Relaxed surfaces of TiSiGe (Fdd2)

Miller indices refer to the conventional cell with roughly a = 8.7 Å, b = 4.9 Å, c = 8.4 Å. A slab's termination, or an adsorbate's site, needn't be the most stable one. Unless it was free, the lattice is the bulk crystal's, which may come from another functional.

A (100) slab (8 Ge, 8 Si and 8 Ti atoms), relaxed in r2SCAN:
24
Lattice="4.8765 0 0 -2.4102 4.2393 0 0 0 29.8207" pbc="T T F"
Ge 0.145 2.84 7.249
Si 2.367 1.371 7.378
Ti 2.468 4.23 7.401
Ge 1.257 0.699 9.526
Ti -1.189 2.129 9.47
Si 1.23 3.514 9.494
Ge 3.693 0.699 11.665
Ti 1.23 2.127 11.682
Si -1.208 3.522 11.679
Ti 2.437 0.006 13.827
Si 0.003 1.414 13.828
Ge 2.481 2.816 13.834
Ti -0.002 0.006 15.993
Si 2.441 1.414 15.992
Ge 0.043 2.816 15.986
Ti -1.208 2.127 18.139
Si 1.23 3.522 18.141
Ge 1.255 0.699 18.155
Ge 3.695 0.699 20.295
Si -1.208 3.514 20.327
Ti 1.249 2.129 20.351
Si -0.072 1.371 22.443
Ti 0.03 4.23 22.419
Ge 2.583 2.84 22.571

A (101) slab (10 Ge, 10 Si and 10 Ti atoms), relaxed in r2SCAN with the first 10 atoms held:
30
Lattice="4.9045 0 0 0 6.0358 0 0 0 28.7586" pbc="T T F"
Si 3.678 2.035 12.358
Si 2.452 5.053 12.358
Ge 1.226 1.034 13.384
Ge 0 4.052 13.384
Ti 3.678 0.074 14.368
Ti 2.452 3.092 14.368
Si 0 2.109 15.375
Si 1.226 5.127 15.375
Ge 2.452 1.108 16.401
Ge 3.678 4.126 16.401
Ge 1.168 0.69 7.357
Ge 0.058 3.708 7.357
Ti 2.45 2.939 8.362
Ti 3.68 5.957 8.362
Si 0.011 1.973 9.26
Si 1.215 4.991 9.26
Ge 2.443 0.979 10.349
Ge 3.687 3.997 10.349
Ti 0.004 0.015 11.339
Ti 1.222 3.032 11.339
Ti 0.006 0.133 17.397
Ti 1.22 3.151 17.397
Si 3.682 2.153 18.413
Si 2.449 5.171 18.413
Ge 1.235 1.176 19.478
Ge 4.895 4.194 19.478
Ti 3.67 0.234 20.384
Ti 2.461 3.251 20.384
Si 0.044 2.437 21.308
Si 1.182 5.455 21.308
